Relaxed point defects in Ca15S12As2Sb4Mg6 (C2/m)

Each is one defect in a periodic cell, named by the atoms that it adds and removes. Nearby atoms may have rearranged, and its site needn't be the most stable one. Unless it was free, the lattice is the bulk crystal's, which may come from another functional.

One S vacancy (As6Ca45Mg18S35Sb12), relaxed in r2SCAN+rVV10:
116
Lattice="0 12.726 0 11.0222 -19.089 0.0013 2.4547 0 -20.2582" pbc="T T T"
Ca 2.455 4.24 -20.244
S 12.255 -16.961 -18.671
S 12.253 -12.729 -18.673
S 8.58 -10.601 -18.689
S 12.252 -8.485 -18.69
S 8.577 -6.364 -18.692
S 4.907 -4.235 -18.69
S 8.58 -2.122 -18.687
S 4.902 0.002 -18.689
S 4.9 4.241 -18.672
Ca 10.998 -14.847 -17.112
Ca 11.026 -10.604 -17.11
Ca 7.355 -8.483 -17.11
Ca 11.026 -6.366 -17.134
Ca 7.355 -4.243 -17.11
Ca 3.678 -2.118 -17.11
Ca 7.355 0.003 -17.133
Ca 3.693 2.095 -17.113
Ca 3.698 6.396 -17.142
S 9.793 -12.722 -15.551
S 6.141 -6.355 -15.553
S 2.45 -0.011 -15.551
S 9.803 -8.484 -15.544
S 9.795 -4.251 -15.545
S 6.13 -2.119 -15.548
S 6.136 2.116 -15.547
S 2.455 8.5 -15.548
Ca 12.188 -17.079 -13.961
Ca 12.323 -12.709 -13.985
Ca 8.543 -10.666 -13.98
Ca 12.219 -8.431 -13.98
Ca 8.641 -6.366 -13.981
Ca 4.869 -4.303 -13.981
Ca 8.543 -2.061 -13.981
Ca 4.974 -0.002 -13.982
Ca 4.884 4.31 -13.986
Sb 11.034 -14.848 -12.102
Sb 11.028 -10.611 -12.083
Sb 7.348 -8.484 -12.083
Sb 7.354 -4.243 -12.083
Sb 3.679 -2.119 -12.084
As 7.36 0 -12.051
Sb 3.672 2.123 -12.102
As 3.689 6.366 -12.057
As 11.03 -6.372 -12.042
Mg 9.699 -12.735 -11.096
Mg 9.853 -8.396 -11.066
Mg 6.022 -6.36 -11.089
Mg 9.86 -4.336 -11.071
Mg 6.184 -2.024 -11.07
Mg 2.351 0.002 -11.091
Mg 6.175 2.02 -11.075
Mg 2.513 4.343 -11.081
Mg 2.514 8.387 -11.069
Mg 10.968 -14.751 -9.191
Mg 10.967 -10.707 -9.184
Mg 7.289 -8.387 -9.183
Mg 11.126 -6.367 -9.164
Mg 7.293 -4.339 -9.184
Mg 3.618 -2.022 -9.185
Mg 7.455 0.001 -9.169
Mg 3.616 2.024 -9.192
Mg 3.782 6.366 -9.165
As 9.79 -12.73 -8.205
Sb 9.796 -8.487 -8.17
As 6.117 -6.362 -8.201
Sb 9.8 -4.244 -8.172
Sb 6.124 -2.118 -8.171
As 2.441 0.001 -8.205
Sb 6.121 2.118 -8.173
Sb 2.451 4.245 -8.176
Sb 2.45 8.484 -8.17
Ca 8.606 -10.667 -6.276
Ca 8.504 -6.363 -6.276
Ca 4.933 -4.301 -6.275
Ca 8.607 -2.062 -6.276
Ca 4.828 0 -6.276
Ca 1.26 2.063 -6.278
Ca 4.932 4.302 -6.277
Ca 1.155 6.362 -6.278
Ca 1.258 10.665 -6.276
S 11.022 -14.845 -4.709
S 11.021 -10.607 -4.709
S 7.347 -8.483 -4.709
S 11.025 -6.362 -4.704
S 7.348 -4.243 -4.709
S 3.673 -2.119 -4.709
S 7.351 0 -4.704
S 3.673 2.12 -4.71
S 3.676 6.363 -4.704
Ca 9.798 -12.728 -3.12
Ca 9.798 -8.483 -3.146
Ca 6.123 -6.363 -3.123
Ca 9.799 -4.241 -3.145
Ca 6.125 -2.12 -3.146
Ca 2.449 0.002 -3.122
Ca 6.124 2.12 -3.147
Ca 2.448 4.244 -3.145
Ca 2.449 8.483 -3.147
S 8.573 -10.604 -1.568
S 8.576 -6.361 -1.567
S 4.899 -4.239 -1.569
S 8.573 -2.123 -1.565
S 4.901 0.001 -1.566
S 1.223 2.125 -1.565
S 4.897 4.24 -1.568
S 1.226 6.363 -1.564
S 1.224 10.604 -1.569
Ca 7.35 -12.723 0.001
Ca 11.02 -10.6 0
Ca 7.348 -8.486 0.001
Ca 3.676 -6.364 -0.001
Ca 11.02 -6.362 0.001
Ca 7.349 -4.241 0
Ca 3.675 -2.122 -0.003
Ca 3.675 2.127 0
